Relaxed structures from a DFT study of one H2O molecule in organosilicate glass (SiCOH) with one methyl group to three Si (modelled as Si30C10O55H30)

They can include metastable forms, forms that only their symmetry keeps from distorting, and reference structures, such as a clean host or a free molecule. Many lattices were held, and may come from another functional. Learned potentials proposed many of the starting structures, and made any amorphous part.

A cell of the film with one added H2O (10 C, 32 H, 56 O and 30 Si atoms), relaxed in r2SCAN+rVV10:
128
Lattice="11.9281 0.253 0.5191 0.2599 12.0237 -0.0703 0.5195 -0.0606 11.5323" pbc="T T T"
C 1.091 9.433 0.1
Si 4.598 11.085 0.165
O 3.275 0.196 0.635
O 11.381 3.734 0.846
O 1.031 1.479 0.911
O 5.045 7.325 1.143
O 4.502 9.886 1.238
O 4.063 3.054 1.431
Si 11.934 5.152 1.415
Si 9.186 6.185 1.519
Si 2.091 0.553 1.674
O 8.898 7.769 1.685
Si 8.021 9.109 1.755
Si 0.953 9.821 1.886
O 1.158 4.609 1.966
H 6.923 5.416 2.065
O 10.694 5.928 2.101
Si 5.087 8.633 2.086
H 8.104 4.101 2.208
O 1.646 11.273 2.225
C 7.938 5.167 2.395
O 6.62 8.855 2.519
O 8.773 10.281 2.544
H 9.741 0.989 2.715
O 1.668 8.744 2.839
O 11.335 10.142 2.829
O 2.711 1.36 2.923
Si 3.697 2.653 2.959
O 2.604 6.368 3.259
Si 1.809 4.978 3.414
O 4.219 8.409 3.413
H 6.751 11.684 3.371
H 7.99 5.342 3.475
Si 9.998 10.731 3.509
C 9.807 0.536 3.709
O 2.926 3.84 3.719
O 5.014 2.279 3.792
Si 2.704 7.91 3.757
H 5.135 11.163 3.907
H 2.407 11.243 4.076
H 10.75 0.853 4.168
C 6.075 11.623 4.231
H 8.994 0.917 4.328
C 0.534 4.982 4.739
H 7.676 2.395 4.889
O 2.858 11.005 4.901
Si 5.522 1.277 4.992
O 9.799 10.021 4.959
H 6.526 10.948 4.967
H 11.729 6.034 5.102
H 5.323 6.338 5.134
H 6.134 4.769 5.207
H 3.254 11.831 5.219
H 11.92 4.283 5.27
H 4.378 4.854 5.349
C 2.345 7.99 5.544
H 0.33 0.884 5.602
C 5.311 5.356 5.622
C 7.027 2.065 5.708
H 0.987 5.116 5.728
H 1.337 7.616 5.744
H 2.436 9.007 5.926
O 4.294 1.193 6.12
H 3.049 7.346 6.078
H 7.603 1.391 6.349
H 6.788 2.955 6.292
Si 9.741 10.187 6.566
H 1.18 11.665 6.634
C 0.383 0.592 6.657
O 9.96 11.758 6.936
O 8.223 9.8 7.036
H 10.867 8.076 7.139
H 0.976 1.343 7.183
H 11.988 9.447 7.213
Si 5.455 5.572 7.43
C 10.964 9.127 7.429
Si 4.017 1.229 7.71
O 6.94 6.136 7.826
O 5.821 10.503 7.81
Si 10.633 0.732 7.879
O 9.907 2.2 7.869
O 4.334 6.638 7.936
O 2.914 2.363 8.063
O 3.669 11.831 8.158
O 5.229 4.198 8.291
Si 7.25 9.923 8.299
O 3.559 9.14 8.399
O 5.392 1.592 8.508
H 10.82 9.18 8.514
Si 4.425 10.486 8.643
O 7.581 3.116 8.671
O 1.701 4.493 8.942
Si 3.547 7.613 8.95
Si 6.028 2.994 9.033
Si 9.147 3.035 9.021
O 6.902 8.499 8.97
O 9.794 4.497 9.126
Si 7.386 6.979 9.133
O 2.018 7.111 9.102
O 8.989 6.967 9.292
O 10.632 0.222 9.446
Si 2.246 3.032 9.366
O 7.91 10.847 9.46
Si 1.121 5.864 9.589
O 11.537 6.388 9.606
O 1.032 2.082 9.88
Si 10.03 5.889 9.897
O 4.748 10.513 10.221
O 9.319 2.276 10.443
O 6.647 6.36 10.444
O 4.269 7.549 10.4
O 3.244 3.125 10.637
O 5.849 3.082 10.642
Si 10.029 0.866 10.806
H 1.183 10.176 11.02
Si 7.992 10.972 11.073
O 1.133 5.722 11.204
Si 5.257 6.597 11.257
H 2.648 9.215 11.328
H 1.057 8.454 11.411
O 9.231 11.918 11.448
Si 4.552 3.585 11.475
O 4.538 5.19 11.531
O 9.758 5.728 11.472
O 6.625 11.619 11.664
O 8.222 9.521 11.756
O 11.185 1.143 11.898
Si 12.394 2.207 11.919

A cell of the film with one added H2O (10 C, 32 H, 56 O and 30 Si atoms), relaxed in r2SCAN+rVV10:
128
Lattice="11.9281 0.253 0.5191 0.2599 12.0237 -0.0703 0.5195 -0.0606 11.5323" pbc="T T T"
O 7.688 9.653 0.306
O 3.276 0.251 0.554
O 11.438 3.765 0.902
O 1.031 1.478 0.994
O 5.009 7.416 1.169
O 4.553 10.001 1.246
Si 11.915 5.22 1.444
O 4.056 3.038 1.467
Si 9.104 6.076 1.472
O 8.683 7.63 1.593
Si 0.955 9.76 1.603
Si 2.117 0.497 1.662
Si 7.992 9.06 1.794
O 1.119 4.768 2.033
H 6.896 5.167 2.021
O 1.875 8.49 2.041
O 10.621 5.953 2.077
Si 5.059 8.73 2.1
O 1.703 11.145 2.076
H 8.158 3.931 2.166
C 7.924 4.984 2.353
O 6.584 8.919 2.59
O 8.914 10.06 2.635
H 9.898 0.75 2.726
O 2.771 1.258 2.931
Si 3.666 2.621 2.984
O 11.501 9.896 2.953
H 7.965 5.162 3.432
O 2.66 6.372 3.43
Si 2.561 7.988 3.435
O 4.112 8.553 3.405
H 6.877 11.824 3.394
Si 1.793 5.006 3.491
Si 10.148 10.516 3.589
H 5.199 11.354 3.649
C 9.961 0.327 3.733
O 2.832 3.784 3.719
O 4.987 2.345 3.854
H 10.903 0.658 4.184
C 6.1 11.714 4.16
H 9.144 0.729 4.338
C 0.539 5.024 4.837
H 0.595 8.126 4.81
H 7.749 2.333 4.866
C 1.599 8.558 4.885
H 1.509 9.647 4.911
H 6.433 10.945 4.865
Si 5.544 1.333 5.017
H 5.231 6.29 5.138
H 4.099 9.929 5.094
O 9.947 9.855 5.064
H 6.16 4.788 5.243
H 11.679 6.01 5.156
H 4.402 4.75 5.393
H 11.992 4.295 5.454
H 0.413 0.739 5.615
C 5.298 5.323 5.649
H 3.927 11.372 5.619
C 7.09 2.063 5.7
H 0.999 5.268 5.801
H 2.046 8.246 5.834
O 3.662 10.455 5.781
O 4.359 1.197 6.178
H 7.631 1.361 6.343
H 6.917 2.972 6.277
C 0.447 0.544 6.693
Si 9.809 10.104 6.659
H 1.259 11.634 6.775
O 10.041 11.687 6.966
O 8.259 9.773 7.069
H 1.019 1.346 7.162
H 10.913 8.018 7.388
Si 5.426 5.589 7.452
H 11.993 9.407 7.568
C 10.954 9.076 7.662
Si 4.05 1.258 7.766
O 5.866 10.516 7.827
Si 10.682 0.695 7.901
O 9.912 2.143 7.852
O 6.897 6.178 7.858
O 4.278 6.645 7.916
O 2.94 2.395 8.097
O 3.703 11.872 8.228
O 5.231 4.228 8.342
Si 7.284 9.929 8.332
O 3.557 9.145 8.411
O 5.419 1.628 8.569
Si 4.443 10.485 8.618
O 7.599 3.143 8.678
H 10.677 9.149 8.719
Si 9.172 3.022 8.987
O 1.698 4.511 8.983
O 9.846 4.478 9.035
Si 3.523 7.62 8.955
O 6.921 8.521 9.031
Si 6.051 3.035 9.079
O 1.985 7.138 9.101
Si 7.366 6.989 9.176
O 8.968 6.928 9.319
Si 2.272 3.059 9.405
O 10.68 0.232 9.483
O 7.976 10.847 9.481
Si 1.107 5.887 9.612
O 11.52 6.389 9.629
O 1.079 2.093 9.941
Si 10.023 5.84 9.876
O 4.779 10.486 10.205
O 9.348 2.298 10.427
O 4.23 7.525 10.41
O 6.625 6.386 10.493
O 5.885 3.139 10.689
O 3.279 3.177 10.665
Si 10.059 0.899 10.826
H 2.157 9.71 10.783
Si 8.015 11.017 11.093
O 1.117 5.774 11.227
Si 5.233 6.63 11.305
C 1.204 9.69 11.321
O 9.73 5.586 11.436
Si 4.577 3.612 11.527
H 12.598 9.038 11.532
H 12.546 10.81 11.519
O 9.263 11.953 11.477
O 4.562 5.215 11.649
Si 5.138 11.086 11.646
O 6.637 11.706 11.606
O 11.194 1.197 11.933
Si 12.429 2.233 11.977

A cell of the film (10 C, 30 H, 55 O and 30 Si atoms), relaxed in r2SCAN+rVV10:
125
Lattice="11.9281 0.253 0.5191 0.2599 12.0237 -0.0703 0.5195 -0.0606 11.5323" pbc="T T T"
Si 4.695 11.118 0.394
O 6.223 11.658 0.38
C 0.601 9.729 0.462
O 1.035 1.053 0.612
H 11.835 10.738 0.598
H 12.08 8.995 0.825
O 3.479 0.213 1.094
Si 9.077 5.807 1.243
O 5.124 7.22 1.195
O 8.569 7.342 1.158
O 4.28 3.027 1.335
O 4.594 9.777 1.276
O 12.017 3.741 1.383
H 6.912 4.701 1.503
Si 12.003 5.349 1.612
Si 8.182 8.83 1.614
Si 2.072 0.621 1.771
O 10.508 5.799 2.03
H 8.232 3.678 2.088
C 7.857 4.707 2.055
Si 5.229 8.546 2.109
Si 0.974 9.971 2.248
H 10.011 0.532 2.335
O 1.094 5.501 2.259
O 6.787 8.821 2.443
O 9.336 9.48 2.514
O 1.714 11.41 2.525
O 2.375 1.865 2.759
Si 3.655 2.877 2.825
O 1.946 8.792 2.769
H 8.38 0.457 2.989
H 7.649 5.031 3.08
C 9.43 0.247 3.215
H 6.153 11.467 3.234
O 3.157 4.304 3.365
O 4.426 8.304 3.476
Si 9.97 10.514 3.595
Si 1.873 5.26 3.668
O 11.564 10.201 3.686
H 4.468 11.258 3.743
O 4.792 2.297 3.791
H 9.736 0.888 4.05
Si 2.869 8.219 3.974
C 5.473 11.521 4.091
O 2.459 6.669 4.207
H 0.421 3.517 4.592
H 7.596 1.761 4.679
H 5.789 10.761 4.815
Si 5.238 1.184 4.905
C 0.778 4.496 4.931
O 9.321 10.196 5.04
H 5.414 6.458 5.079
H 4.487 4.971 5.31
H 2.756 10.265 5.311
H 6.252 4.92 5.35
C 6.902 1.687 5.521
C 2.746 9.19 5.524
H 0.383 0.478 5.625
C 5.377 5.515 5.635
H 11.835 5.377 5.658
H 1.318 4.348 5.873
H 6.875 2.667 6.004
O 4.113 1.226 6.111
H 11.671 8.659 6.142
H 1.852 8.965 6.112
H 3.616 8.97 6.15
H 7.32 0.974 6.24
H 10.31 7.637 6.626
Si 9.681 9.991 6.604
C 0.45 0.567 6.715
C 10.83 8.577 6.839
H 0.892 1.537 6.952
H 1.392 11.812 7.003
O 10.254 11.369 7.229
O 8.249 9.699 7.314
Si 5.399 5.798 7.436
Si 3.955 1.314 7.701
O 9.79 1.95 7.731
O 6.851 6.422 7.863
O 4.225 6.83 7.913
H 11.223 8.518 7.858
Si 10.721 0.614 7.979
O 5.854 10.45 8.05
O 2.826 2.416 8.077
O 5.201 4.399 8.272
O 3.728 11.917 8.254
O 5.368 1.765 8.375
O 7.568 3.267 8.375
Si 7.302 9.948 8.568
O 3.523 9.292 8.653
Si 9.11 2.99 8.763
O 9.935 4.383 8.763
Si 4.449 10.603 8.85
Si 6.044 3.151 8.879
O 1.963 4.677 9.043
Si 3.524 7.725 9.064
O 9.031 6.796 9.312
Si 7.436 7.005 9.253
O 1.983 7.274 9.268
Si 2.298 3.144 9.41
O 7.078 8.57 9.383
O 11.606 6.289 9.526
O 10.771 0.404 9.615
O 7.936 11.02 9.609
Si 10.121 5.674 9.722
Si 1.158 5.943 9.657
O 0.955 2.421 9.961
O 9.128 2.348 10.252
O 4.737 10.763 10.422
O 5.975 3.185 10.503
O 6.689 6.266 10.492
O 4.347 7.562 10.453
O 3.365 3.011 10.622
Si 10.003 1.127 10.85
Si 8.118 11.09 11.219
O 9.905 5.227 11.257
O 1.047 5.787 11.261
Si 5.298 6.556 11.288
Si 4.676 3.572 11.392
H 2.033 9.713 11.387
Si 0.565 2.086 11.504
O 4.512 5.171 11.491
O 9.296 12.126 11.561
O 8.507 9.634 11.79
O 11.018 1.692 11.971
